Relaxed structures from a DFT study of interstitial H near the interface of amorphous Al2O3 on amorphous SiO2

They can include metastable forms and reference structures, such as a clean host or a free molecule. Learned potentials proposed many of the starting structures, and made any amorphous part.

A periodic cell (Al104HO296Si70, net moment 1 μB), relaxed in HSE06:
471
Lattice="11 11 0 -11 11 0 0 0 24.3453" pbc="T T T"
Al 2.382 8.432 0.046
Al 2.171 19.809 0.028
Al 2.517 2.857 0.091
Al -5.62 12.032 0.127
Al 5.413 11.998 0.117
Al 2.519 13.858 0.114
O 2.888 6.37 0.217
O 0.982 2.025 0.343
Si 7.119 7.414 0.252
Si -3.937 7.471 0.295
O 4.182 8.748 0.342
O -7.009 8.871 0.3
O 1.028 12.936 0.32
O 2.992 17.134 0.312
Si -2.163 5.222 0.43
Si -2.13 16.137 0.42
O 4.126 13.145 0.475
O -6.858 13.22 0.527
O 2.358 10.316 0.591
Al -5.031 15.835 0.607
Al 5.947 15.858 0.607
O -8.799 10.516 0.664
Al -0.494 2.889 0.844
Al 0.837 11.216 0.76
Al -0.478 13.801 0.849
Al -10.454 11.363 0.856
O -3.385 15.349 1.146
O -1.338 1.418 1.24
O -3.395 4.4 1.151
O -4.991 6.578 1.205
O 6.058 6.558 1.187
Al -1.175 7.801 1.23
O 8.093 8.302 1.243
O -1.529 12.512 1.207
Al -1.154 18.736 1.22
O -2.934 8.346 1.269
Al 3.818 10.052 1.593
Al -7.29 10.173 1.589
O -1.464 17.022 1.639
O 1.816 19.078 1.612
O 2.608 3.666 1.745
O -1.493 6.082 1.661
O 1.872 8.028 1.699
O -5.885 11.217 1.728
O 5.159 11.193 1.724
O 2.62 14.558 1.765
Al 2.381 6.35 1.94
Al 2.382 17.408 1.908
O 5.408 15.108 2.087
O -5.589 15.156 2.112
Al 4.18 13.906 2.162
Al -6.845 13.984 2.193
O -0.128 3.576 2.414
O -0.08 14.532 2.405
O 0.62 10.881 2.518
O -0.48 8.543 2.602
O -10.488 10.865 2.59
Al 8.55 12.245 2.567
Al -2.501 12.279 2.578
O -0.499 19.501 2.596
Al 7.422 9.084 2.833
O 7.523 10.828 2.762
O -3.529 10.86 2.792
O 1.172 5.549 2.91
Al -5.6 6.805 2.949
Al 5.433 6.779 2.931
Al -3.6 9.117 2.858
Al 1.258 9.211 2.881
O 1.199 16.541 2.88
Al 1.213 20.215 2.877
Al -3.892 4.126 2.995
Al -0.703 5.184 2.989
O -5.189 8.472 3.001
O 5.818 8.458 2.968
O 7.114 13.268 3.029
Al -3.879 15.127 3.01
Al -0.67 16.14 2.981
O -3.93 13.289 3.088
Al 1.503 3.701 3.164
O 3.681 6.451 3.193
O -7.979 9.917 3.174
O 3.076 9.899 3.173
Al 5.95 11.86 3.244
Al 1.534 14.689 3.17
O 3.648 17.515 3.211
Al -5.092 11.883 3.258
O -6.604 13.007 3.633
O 4.432 12.977 3.631
O -2.27 4.423 3.69
O -2.245 15.392 3.68
O 1.633 2.018 3.888
O -4.668 5.617 3.932
Al 0.311 11.893 3.931
O 1.642 13.014 3.935
O -4.632 16.623 3.941
Al 0.296 0.906 3.988
O -1.415 12.36 3.982
O 9.57 12.372 4.008
O -2.601 8.411 4.094
O -2.607 19.384 4.095
O -0.83 6.279 4.337
Al -0.802 8.008 4.337
O -0.811 17.251 4.324
Al -0.809 18.98 4.336
O 2.745 4.087 4.414
O 2.772 15.087 4.413
O 0.982 8.56 4.516
O 0.964 19.558 4.511
Al -7.158 10.307 4.677
Al 3.877 10.303 4.678
O 5.57 10.835 4.668
O -5.474 10.856 4.68
Al 3.04 5.761 4.784
Al 3.027 16.771 4.775
Al -7.871 13.357 4.983
Al 3.155 13.351 4.983
Al -1.886 5.202 5.345
Al -1.857 16.179 5.342
O -0.134 3.273 5.447
Al -1.603 13.377 5.419
O -0.158 14.343 5.412
Al -1.615 2.366 5.459
O -10.766 10.905 5.495
O 0.243 10.902 5.456
O -7.451 8.825 5.61
O 3.572 8.815 5.608
O 3.002 11.539 5.601
O -8.032 11.55 5.597
O 4.412 5.706 5.823
Al -4.793 5.952 5.759
Al -3.113 8.224 5.8
Al 7.894 8.209 5.805
O 4.394 16.728 5.829
Al -4.772 16.94 5.769
O -3.01 6.4 6.005
Al 1.887 8.339 5.965
O -2.991 17.384 6.003
Al 1.866 19.339 5.965
O -2.634 3.661 6.069
O 2.005 6.599 6.122
O -3.032 10.048 6.108
O 7.977 10.032 6.112
O -2.641 14.65 6.056
O 1.987 17.601 6.121
O -4.9 7.741 6.157
O 6.114 7.726 6.177
O -1.166 8.351 6.185
Al -4.504 11.039 6.221
Al 6.514 11.034 6.22
O -1.163 19.337 6.188
Al -1.31 10.434 6.439
Al 9.69 10.419 6.463
Al -9.409 11.155 6.609
Al 1.596 11.158 6.579
O -4.442 12.673 6.606
O 6.573 12.677 6.578
O -0.711 5.478 6.722
O -1.506 12.238 6.742
O -7.492 13.977 6.68
O 3.521 13.974 6.679
O -0.705 16.482 6.735
O 9.468 12.222 6.776
Al -6.277 8.538 6.88
Al 4.737 8.535 6.886
Al -0.032 3.926 7.038
Al -0.028 14.928 7.03
O -4.903 15.598 7.028
O 6.087 15.6 7.01
Al -3.895 14.172 7.159
Al 7.096 14.178 7.153
Al 4.337 4.55 7.27
O 1.698 9.52 7.344
O -5.406 10.005 7.258
O 5.603 10.007 7.257
Al 4.328 15.559 7.265
O -9.309 9.513 7.355
Al -1.186 6.911 7.613
Al -1.19 17.909 7.619
O 1.264 1.459 7.719
O 1.536 4.24 7.689
O 1.267 12.46 7.696
O 1.542 15.237 7.678
Al 1.839 5.949 7.838
Al 1.832 16.95 7.835
Al 2.509 2.818 8.249
O -0.883 10.483 8.179
O 10.125 10.47 8.198
Al 2.513 13.815 8.241
Al -0.497 1.31 8.345
O 3.539 5.869 8.333
Al -0.491 12.313 8.328
O 3.532 16.873 8.333
O -0.881 3.108 8.385
O -0.877 14.108 8.376
O 0.461 6.96 8.457
O -2.24 8.119 8.514
O -7.003 8.747 8.515
O 4 8.75 8.514
O 0.459 17.963 8.462
O -2.245 19.117 8.518
O -2.288 5.699 8.748
O -2.29 16.698 8.754
Al -8.568 9.378 9.015
Al 2.434 9.384 9.008
Al -5.293 9.602 8.996
Al 5.709 9.605 8.998
O -3.644 14.3 8.958
O 7.347 14.305 8.952
O -6.748 14.613 8.972
O 4.25 14.619 8.969
Al -2.069 9.712 9.22
Al 8.93 9.706 9.233
Al -2.032 4.051 9.342
O -3.683 10.382 9.323
O 7.318 10.385 9.325
Al -2.025 15.049 9.341
Al -3.254 7.002 9.41
Al -3.259 17.998 9.413
O -4.78 7.913 9.621
O 6.219 7.916 9.626
O -5.946 11.106 9.717
O 5.054 11.111 9.716
Al -5.172 14.646 9.837
Al 5.822 14.648 9.837
O 1.929 2.726 9.94
O 1.931 13.723 9.932
O -8.576 10.853 9.965
O 2.426 10.856 9.962
Al 3.715 5.332 10.123
Al 3.711 16.334 10.121
O -0.169 1.027 10.178
O 1.757 5.451 10.173
Al 0.679 6.875 10.237
O -0.168 12.03 10.167
O 1.754 16.448 10.17
Al 0.679 17.872 10.24
O 1.897 8.206 10.296
O 1.895 19.204 10.302
O -5.387 16.287 10.392
O 5.611 16.288 10.392
Al -4.336 11.633 10.516
Al 6.664 11.638 10.516
O -1.476 9.866 10.826
O 9.514 9.866 10.84
Al -9.421 12.235 10.809
Al 1.579 12.235 10.804
O -1.243 4.156 10.89
O -2.71 12.213 10.914
O 8.289 12.221 10.909
O -1.235 15.152 10.889
O -3.22 6.741 11.139
O 4.004 6.864 11.114
Al -6.98 10.82 11.104
Al 4.02 10.822 11.104
O -5.081 13.401 11.106
O 5.918 13.404 11.107
O -3.222 17.741 11.142
O 4.003 17.864 11.113
Al -5.143 6.963 11.217
Al 5.857 6.964 11.222
O -0.681 7.248 11.181
Si -1.349 11.411 11.194
Si 9.645 11.413 11.2
O -0.683 18.247 11.183
Al 1.527 3.952 11.275
Al 1.525 14.951 11.27
Si 2.931 7.974 11.61
Si 2.931 18.974 11.614
O 3.328 4.147 11.679
O 3.326 15.146 11.679
O -7.317 9.316 11.87
O 3.686 9.315 11.865
O -5.197 10.91 11.941
O 5.804 10.913 11.94
Si -1.945 7.069 12.146
O -7.914 11.978 12.054
O 3.084 11.975 12.057
Si -1.946 18.066 12.148
O 0.939 2.357 12.188
O 0.942 13.359 12.181
O -3.411 14.97 12.249
O -3.415 3.977 12.255
Si -1.834 4.286 12.39
Si -1.83 15.281 12.387
O 0.915 4.943 12.604
Si -4.565 13.948 12.603
Si 6.432 13.952 12.604
O 0.911 15.943 12.598
O -0.814 11.618 12.703
O 10.172 11.621 12.71
O 2 7.365 12.76
O -4.988 7.75 12.783
O 6.013 7.752 12.789
O 2.001 18.364 12.762
O -1.738 5.747 13.045
O -1.74 16.742 13.044
O -2.425 8.237 13.15
O -2.421 19.234 13.152
Si -0.22 2.003 13.306
Si 3.708 4.017 13.274
Si -0.212 13.001 13.302
O -5.69 14.851 13.334
O 5.305 14.852 13.335
Si 3.703 15.016 13.274
O -1.265 3.196 13.404
O -1.264 14.189 13.401
Si -4.915 11.231 13.5
Si 6.088 11.235 13.499
O -4.15 12.674 13.512
O 6.852 12.678 13.51
Si 1.656 5.975 13.56
Si 1.65 16.973 13.558
Si -7.764 12.098 13.686
Si 3.239 12.096 13.69
Si -3.925 8.396 13.796
Si 7.08 8.4 13.798
O 3.085 5.303 14.036
O -7.889 13.68 13.992
O 3.109 13.679 13.994
O 3.077 16.3 14.038
O -4.118 9.999 14.119
O 6.889 10.004 14.116
O -6.356 11.489 14.182
O 4.649 11.492 14.182
O -8.883 11.193 14.403
O 2.128 11.191 14.417
O 0.148 1.728 14.844
O 0.712 6.401 14.775
O 0.167 12.737 14.839
O 0.696 17.405 14.763
O -3.985 7.708 15.258
O 7.025 7.719 15.262
Si -9.928 11.625 15.562
Si 1.068 11.618 15.564
O 0.237 10.369 16.108
Si 0.017 6.511 16.206
Si 0.008 17.51 16.197
O 0.269 21.38 16.152
O -1.164 5.426 16.443
O -0.617 7.982 16.435
O -1.185 16.436 16.425
O -0.613 18.988 16.433
O -9.106 12.328 16.736
O 1.862 12.275 16.782
Si -4.132 7.812 16.854
Si 6.867 7.822 16.857
Si -0.295 9.343 17.234
O 1.163 6.262 17.303
O -5.576 7.222 17.281
O 5.411 7.249 17.266
O -3.915 9.39 17.303
O 7.091 9.396 17.317
O 1.161 17.238 17.281
Si -0.29 20.338 17.251
O -3.166 6.718 17.548
O -2.847 12.167 17.564
O 8.164 12.167 17.573
O -3.184 17.716 17.556
O 1.685 3.717 17.704
Si -2.133 5.505 17.746
O 1.679 14.691 17.666
Si -2.141 16.507 17.738
O -2.781 3.999 17.918
O -7.811 8.187 17.893
O 3.201 8.259 17.906
O -2.786 15 17.92
O -1.552 9.963 18.01
O 9.453 9.962 18.026
Si -3.032 10.57 18.045
Si 1.884 2.178 18.081
Si 7.973 10.574 18.062
Si 1.881 13.166 18.103
Si 1.868 16.18 18.248
Si 1.866 5.211 18.28
O 3.43 5.638 18.3
Si -6.774 7.012 18.308
Si 4.222 7.065 18.306
O 3.437 16.586 18.273
O 0.744 9.035 18.415
O 0.736 19.995 18.436
Si -2.971 13.504 18.547
Si 8.034 13.507 18.548
O -7.692 12.979 18.825
O 3.314 12.985 18.833
Si -8.76 8.933 18.949
O -1.247 6.025 19.006
Si 2.233 8.978 18.969
O -1.232 17.04 18.978
O 0.765 1.563 19.109
O -8.243 10.435 19.099
O 2.729 10.472 19.209
O 0.774 12.612 19.171
O -4.452 13.281 19.199
O 6.55 13.293 19.191
O -3.691 10.761 19.525
O 7.308 10.778 19.539
O 1.118 5.218 19.724
O 1.123 16.191 19.695
O -1.915 2.408 19.805
Si -7.63 11.713 19.827
O -1.918 13.403 19.799
O -6.304 7.186 19.863
O 4.712 7.246 19.856
Si 3.365 11.765 19.898
Si -4.633 11.948 20.121
Si 6.368 11.973 20.131
O -6.133 11.402 20.201
O 4.87 11.432 20.237
Si -0.328 5.7 20.299
O 2.337 8.117 20.338
Si -0.317 16.693 20.267
O 2.351 19.114 20.341
Si 0.793 1.305 20.721
Si 0.825 12.353 20.786
O -1.284 15.667 21.047
O -1.272 4.652 21.086
Si -7.337 7.504 21.082
Si 3.661 7.526 21.065
O -8.628 12.053 21.092
Si -1.346 3.073 21.18
O 2.405 12.165 21.16
Si -1.385 14.092 21.178
O -0.105 0.105 21.289
O -0.023 11.104 21.327
O 0.191 2.612 21.431
O -0.015 6.783 21.419
O 0.022 17.767 21.394
O 0.13 13.614 21.5
O -4.338 12.332 21.63
O 6.685 12.396 21.629
O 3.369 6.214 21.941
O 4.303 8.646 22.038
O -6.68 8.663 22
O 3.364 17.221 21.994
O -1.064 8.943 22.102
O -1.082 19.909 22.075
O -2.241 2.659 22.45
O -2.358 13.752 22.412
Si 10.068 10.437 22.527
Si 0.01 7.843 22.621
Si -0.894 10.471 22.55
Si 0.009 18.827 22.589
O 8.606 11.072 22.737
O -2.341 11.151 22.729
Si 7.764 12.439 22.805
Si -3.255 12.468 22.8
O 1.514 8.338 22.93
H -8.206 12.557 22.864
O 1.499 19.389 22.883
O 2.563 14.994 23.202
O 2.476 4.103 23.272
Si 3.422 5.386 23.323
Si -6.04 9.22 23.339
Si 5.06 9.162 23.334
O 5.173 10.729 23.347
O -5.951 10.795 23.34
Si 3.473 16.311 23.333
O 6.457 8.354 23.508
O 5.032 15.875 23.54
O -4.64 8.447 23.613
O -6.047 15.928 23.611
O -3.055 6.304 23.906
O -3.008 17.226 23.887
O -0.194 10.459 23.989
O -0.501 18.354 24.046
O -0.192 21.445 23.952
O -0.531 7.361 24.066
O -1.086 4.211 24.234
O -4.076 12.704 24.163
O 6.973 12.68 24.187
O -1.032 15.15 24.23

A periodic cell (Al104HO296Si70, charge -1), relaxed in HSE06:
471
Lattice="11 11 0 -11 11 0 0 0 24.3453" pbc="T T T"
Al 2.471 2.713 0.034
Al 2.359 8.466 0.049
Al 2.15 19.819 0.041
Al 5.404 11.994 0.087
Al -5.539 12.269 0.117
Al 2.514 13.882 0.085
O 0.858 2.009 0.241
O 2.855 6.392 0.246
Si 7.062 7.361 0.259
Si -3.969 7.507 0.302
O 4.141 8.803 0.333
O -7.046 9.051 0.286
O 1.017 12.972 0.277
O 3.02 17.176 0.332
Si -2.198 5.248 0.428
O 4.119 13.153 0.439
Si -2.216 16.131 0.477
O 2.276 10.354 0.584
Al 5.92 15.885 0.623
O -8.982 10.507 0.683
Al 0.722 11.258 0.735
Al -5.196 15.616 0.673
Al 0.375 0.376 0.843
Al -0.561 2.885 0.804
Al -0.481 13.822 0.838
O -5.857 13.899 0.753
O -1.397 1.404 1.237
O -3.423 4.422 1.152
O 6.04 6.511 1.179
O -5.01 6.604 1.22
Al -1.193 7.81 1.23
O 8.042 8.28 1.248
O -3.46 15.361 1.239
Al -1.211 18.742 1.211
O -2.949 8.37 1.272
O -1.402 12.445 1.256
Al -7.403 10.39 1.515
Al 3.745 10.107 1.568
O 1.822 19.087 1.626
O 2.699 3.317 1.73
O -1.5 6.089 1.652
O 1.853 8.086 1.708
O 5.125 11.204 1.702
O -6.032 11.464 1.705
O 2.623 14.568 1.744
O -1.491 17.023 1.665
Al 2.39 17.439 1.924
Al 2.386 6.437 1.964
Al 4.174 13.893 2.139
O 5.393 15.104 2.088
Al -6.673 14.153 2.329
O -0.128 3.516 2.39
O -0.068 14.569 2.386
O 0.573 10.906 2.513
Al -2.526 12.316 2.539
O -5.685 15.597 2.453
O -0.49 8.552 2.596
O -10.569 10.915 2.603
Al 8.518 12.207 2.585
O -0.517 19.527 2.564
O -3.591 10.912 2.738
O 1.187 5.465 2.755
Al 7.361 9.027 2.84
O 7.475 10.794 2.764
Al 1.194 20.278 2.827
Al -0.678 5.15 2.947
Al 5.447 6.602 2.929
Al -3.607 9.161 2.854
Al 1.232 9.261 2.882
O 1.218 16.56 2.91
Al -3.901 4.12 2.99
Al -5.596 6.83 2.964
O 5.804 8.327 3.03
O -5.173 8.487 3.043
O 7.095 13.257 3.02
Al -0.646 16.176 2.991
Al 1.546 3.638 3.078
O -8.001 10.023 3.128
O -3.936 13.366 3.08
Al -3.837 15.224 3.104
O 3.045 9.948 3.167
Al 5.928 11.848 3.228
Al -5.12 11.961 3.243
Al 1.544 14.695 3.151
O 3.657 17.531 3.219
O 3.631 6.518 3.258
O 4.413 12.97 3.616
O -2.267 4.423 3.664
O -6.534 13.113 3.738
O -2.172 15.378 3.734
O 1.626 2.023 3.948
O -4.677 5.614 3.93
Al 0.27 11.937 3.917
O 1.638 13.02 3.907
Al 0.266 0.942 4.01
O -1.468 12.379 3.98
O 9.526 12.371 4.031
O -2.592 8.445 4.08
O 8.387 8.413 4.115
O -4.437 16.708 4.111
O -0.784 6.261 4.298
Al -0.803 8.001 4.324
O -0.822 17.307 4.326
Al -0.813 19.041 4.311
O 2.752 4.109 4.361
O 2.773 15.09 4.407
O 0.973 8.578 4.514
O 0.963 19.614 4.471
Al -7.166 10.342 4.639
Al 3.862 10.317 4.668
O 5.554 10.843 4.67
O -5.477 10.889 4.651
Al 3.076 5.764 4.807
Al 3.018 16.779 4.758
Al -7.867 13.388 4.999
Al 3.143 13.356 4.973
Al -1.875 5.203 5.312
O 0.215 10.931 5.446
Al -1.63 13.414 5.407
O -0.127 14.278 5.435
Al -1.852 16.239 5.358
Al -1.651 2.366 5.48
O -0.174 3.276 5.459
O -10.766 10.941 5.513
O 3.575 8.832 5.607
O -7.454 8.853 5.569
O -8.007 11.574 5.614
O 2.985 11.55 5.598
O 4.451 5.698 5.842
Al -4.798 5.961 5.753
Al -3.117 8.235 5.78
Al 7.912 8.268 5.829
O 4.381 16.742 5.824
Al -4.723 16.986 5.869
Al 1.857 19.374 5.924
O -3.012 6.406 5.958
Al 1.893 8.347 5.951
O -2.661 3.682 6.058
O 2.021 6.606 6.124
O -3.045 10.066 6.089
O 7.97 10.073 6.137
O -2.634 14.706 6.085
O 1.976 17.632 6.086
O -4.9 7.751 6.165
O -1.182 8.337 6.176
Al -4.517 11.071 6.195
Al 6.501 11.063 6.218
O -2.891 17.468 6.173
O -1.137 19.42 6.177
O 6.143 7.754 6.251
Al -1.335 10.478 6.418
Al 9.701 10.423 6.474
Al -9.397 11.181 6.606
Al 1.575 11.17 6.567
O -4.44 12.706 6.598
O 6.557 12.707 6.571
O -0.721 5.493 6.708
O -1.545 12.27 6.744
O -7.502 14.021 6.691
O 3.514 13.983 6.676
O -0.657 16.474 6.721
Al -6.285 8.57 6.846
O 9.452 12.231 6.801
Al 4.739 8.572 6.884
Al -0.054 3.939 7.04
Al -0.021 14.906 7.03
O 6.07 15.63 7.025
O -4.876 15.638 7.113
O -5.413 10.033 7.238
Al -3.88 14.19 7.182
Al 7.077 14.206 7.154
Al 4.353 4.566 7.295
O -9.302 9.529 7.337
O 1.691 9.528 7.333
O 5.589 10.048 7.266
Al 4.307 15.58 7.261
Al -1.193 6.928 7.595
Al -1.25 17.888 7.581
O 1.264 1.477 7.726
O 1.512 4.255 7.696
O 1.255 12.467 7.696
O 1.541 15.246 7.679
Al 1.835 5.959 7.834
Al 1.794 16.971 7.783
Al 2.494 2.84 8.25
O -0.896 10.497 8.157
O 10.135 10.483 8.215
Al 2.508 13.825 8.239
Al -0.502 1.322 8.35
O 3.53 5.875 8.344
Al -0.504 12.322 8.321
O 3.489 16.887 8.327
O -0.892 3.122 8.393
O -0.874 14.114 8.39
O 0.429 17.965 8.448
O 0.454 6.966 8.454
O -2.246 8.127 8.509
O -7.002 8.761 8.492
O 4.002 8.76 8.514
O -2.243 19.125 8.525
O -2.301 5.71 8.741
O -2.282 16.697 8.778
Al -8.572 9.383 8.998
Al 2.431 9.392 8.996
Al -5.299 9.612 8.975
Al 5.718 9.616 9
O -3.63 14.292 8.984
O 7.332 14.318 8.954
O -6.743 14.626 8.988
O 4.234 14.637 8.97
Al -2.076 9.723 9.202
Al 8.94 9.712 9.241
Al -2.046 4.064 9.343
O -3.689 10.395 9.307
O 7.326 10.392 9.334
Al -3.262 7.014 9.408
Al -2.014 15.051 9.361
Al -3.252 18.009 9.425
O -4.785 7.929 9.626
O 6.223 7.928 9.642
O -5.951 11.109 9.713
O 5.06 11.122 9.716
Al -5.165 14.657 9.847
Al 5.806 14.659 9.84
O 1.929 2.741 9.944
O 1.92 13.734 9.93
O -8.58 10.856 9.958
O 2.424 10.861 9.952
Al 3.716 5.337 10.131
Al 3.684 16.345 10.112
O -0.171 1.043 10.188
O 1.752 5.461 10.188
Al 0.673 6.883 10.234
O -0.175 12.027 10.162
O 1.732 16.456 10.205
Al 0.659 17.88 10.218
O 1.893 8.214 10.291
O 1.884 19.21 10.288
O -5.383 16.295 10.407
O 5.597 16.298 10.393
Al -4.341 11.634 10.511
Al 6.668 11.644 10.521
O -1.483 9.865 10.81
Al -9.42 12.244 10.803
Al 1.574 12.242 10.791
O -1.26 4.168 10.894
O 9.517 9.878 10.854
O -2.716 12.21 10.916
O 8.289 12.229 10.926
O -1.218 15.152 10.907
O -3.225 6.748 11.138
O 4.004 6.874 11.114
Al -6.987 10.817 11.095
Al 4.018 10.827 11.092
O -5.084 13.402 11.111
O 5.917 13.409 11.107
O 3.992 17.875 11.103
Al -5.154 6.97 11.216
Al 5.858 6.972 11.231
O -0.683 7.254 11.188
Si -1.354 11.408 11.188
Si 9.648 11.424 11.213
O -3.221 17.749 11.156
O -0.682 18.252 11.199
Al 1.53 3.962 11.284
Al 1.511 14.957 11.281
Si 2.927 7.983 11.605
Si 2.913 18.977 11.605
O 3.333 4.156 11.684
O 3.319 15.146 11.678
O -7.335 9.319 11.869
O 3.679 9.325 11.863
O -5.199 10.904 11.936
O 5.806 10.908 11.94
O -7.909 11.989 12.041
O 3.092 11.993 12.034
Si -1.952 7.074 12.147
O 0.946 2.368 12.19
O 0.932 13.351 12.177
O -3.406 14.967 12.248
Si -1.945 18.069 12.163
O -3.421 3.978 12.274
Si -1.841 4.291 12.396
Si -1.826 15.28 12.4
O 0.92 4.946 12.62
Si -4.562 13.945 12.604
Si 6.428 13.947 12.609
O 0.916 15.921 12.643
O -0.822 11.611 12.699
O 10.181 11.635 12.723
O 2.003 7.371 12.759
O -4.995 7.738 12.797
O 6.008 7.742 12.809
O 1.994 18.359 12.758
O -1.744 5.754 13.049
O -1.74 16.741 13.057
O -2.435 8.236 13.157
O -2.429 19.228 13.177
Si -0.208 2.018 13.313
Si 3.716 4.022 13.277
Si -0.219 12.994 13.3
O 5.299 14.839 13.34
O -5.683 14.851 13.339
Si 3.699 15.013 13.271
O -1.261 3.204 13.408
O -1.272 14.18 13.41
Si -4.919 11.226 13.496
Si 6.077 11.228 13.501
O -4.151 12.669 13.511
O 6.844 12.671 13.514
Si 1.666 5.982 13.566
Si 1.665 16.972 13.571
Si -7.764 12.102 13.674
Si 3.228 12.096 13.667
Si -3.933 8.389 13.81
Si 7.07 8.392 13.822
O 3.097 5.311 14.039
O -7.885 13.683 13.989
O 3.096 13.676 13.986
O 3.1 16.307 14.038
O -4.131 9.994 14.123
O 6.871 9.998 14.129
O -6.361 11.49 14.174
O 4.632 11.489 14.173
O -8.89 11.194 14.376
O 2.1 11.175 14.351
O 0.732 6.414 14.786
O 0.161 12.731 14.838
O 0.746 17.411 14.799
O 0.18 1.761 14.851
O -3.986 7.713 15.28
O 7.011 7.718 15.291
Si 1.089 11.619 15.538
Si -9.917 11.627 15.551
O 0.258 10.399 16.14
O 0.237 21.397 16.112
Si 0.044 6.509 16.223
Si 0.075 17.506 16.242
O -1.15 5.437 16.447
O -0.57 7.989 16.456
O -1.121 16.437 16.465
O -0.538 18.983 16.482
O -9.064 12.271 16.738
O 1.971 12.306 16.676
Si -4.114 7.806 16.883
Si 6.883 7.8 16.893
O 1.181 6.206 17.313
O -5.544 7.197 17.328
O 5.45 7.182 17.325
O -3.904 9.384 17.335
Si -0.276 9.358 17.254
O 1.22 17.218 17.328
Si -0.251 20.364 17.255
O 7.099 9.376 17.355
O 8.191 12.146 17.55
O -3.13 6.72 17.565
O -2.819 12.157 17.558
O -3.124 17.717 17.565
O 1.637 3.643 17.701
O 1.744 14.675 17.694
Si -2.103 5.5 17.762
Si -2.094 16.5 17.765
O -2.741 3.987 17.915
O -7.8 8.143 17.887
O 3.174 8.105 17.871
O -2.739 14.993 17.904
O 9.474 9.942 18.033
O -1.545 9.952 18.031
Si 1.962 13.131 18.043
Si 1.882 2.111 18.095
Si -3.024 10.574 18.07
Si 7.999 10.562 18.071
Si 1.87 5.131 18.277
O 3.448 5.519 18.285
Si 4.225 6.956 18.32
Si 1.914 16.156 18.304
Si -6.745 7.007 18.357
O 0.774 9.061 18.424
O 3.483 16.569 18.363
O 0.813 20.118 18.426
Si -2.925 13.501 18.535
Si 8.059 13.488 18.526
O 3.383 12.938 18.795
Si 2.279 8.929 18.918
Si -8.69 8.964 18.94
O -7.706 12.983 18.874
O -1.216 6.006 19.028
O 2.903 10.392 19.022
O 0.844 12.478 19.04
O -1.217 16.997 19.04
O 0.77 1.439 19.093
O -8.041 10.415 19.069
O 6.56 13.282 19.137
O -4.415 13.318 19.17
O -3.698 10.801 19.538
O 7.367 10.796 19.556
O 1.131 5.149 19.724
O 1.142 16.151 19.732
O -1.914 2.358 19.796
Si 3.437 11.674 19.808
O -1.862 13.381 19.775
O 4.665 7.162 19.877
O -6.28 7.257 19.903
Si -7.596 11.717 19.881
Si -4.593 12.026 20.149
Si 6.404 11.988 20.116
O 4.931 11.391 20.224
Si -0.308 5.626 20.32
O 2.337 8.146 20.332
O -6.096 11.526 20.321
Si -0.297 16.634 20.326
O 2.366 19.163 20.346
Si 0.799 1.233 20.721
Si 0.88 12.267 20.663
O -1.294 4.586 21.071
Si 3.624 7.499 21.085
Si -7.316 7.6 21.119
O -8.647 11.945 21.108
O 2.434 11.978 21.058
O -1.248 15.585 21.106
Si -1.31 3.004 21.168
O -0.087 11.12 21.215
Si -1.244 13.997 21.157
O 10.821 11.107 21.31
O 0.328 13.626 21.309
O 0.248 2.602 21.357
O 0.053 17.706 21.448
O 0.049 6.641 21.49
O -4.213 12.501 21.616
O 6.692 12.501 21.595
O 3.256 6.207 21.953
O 4.303 8.617 22.033
O -6.685 8.796 22.011
O -0.951 8.866 21.962
O 3.401 17.312 22.031
O -1.086 19.854 22.036
Si -0.895 10.394 22.429
O -2.127 2.522 22.47
Si 9.979 10.383 22.507
O -2.004 13.443 22.455
Si 0.058 7.789 22.608
O -2.422 10.884 22.554
Si 0.015 18.809 22.607
O 8.479 10.961 22.656
Si -3.122 12.314 22.779
Si 7.758 12.393 22.783
O 1.544 8.321 22.915
O 1.497 19.404 22.883
O 2.562 15.053 23.2
Si 5.051 9.156 23.328
O 5.175 10.729 23.308
Si 3.485 16.363 23.343
O 2.54 4.074 23.352
Si 3.418 5.408 23.355
Si -6.027 9.363 23.351
O -5.812 10.917 23.375
O 6.433 8.342 23.521
O 5.036 15.898 23.54
O 4.98 5.122 23.595
O -4.69 8.473 23.633
O -3.079 6.342 23.913
O -0.215 10.494 23.873
O -2.988 17.233 23.897
H -7.551 12.481 24.038
O -0.353 21.413 23.962
O -0.536 7.41 24.062
O -0.476 18.367 24.073
O -1.144 4.227 24.217
O -3.834 12.511 24.185
O 6.972 12.66 24.163
O -1.141 15.134 24.26
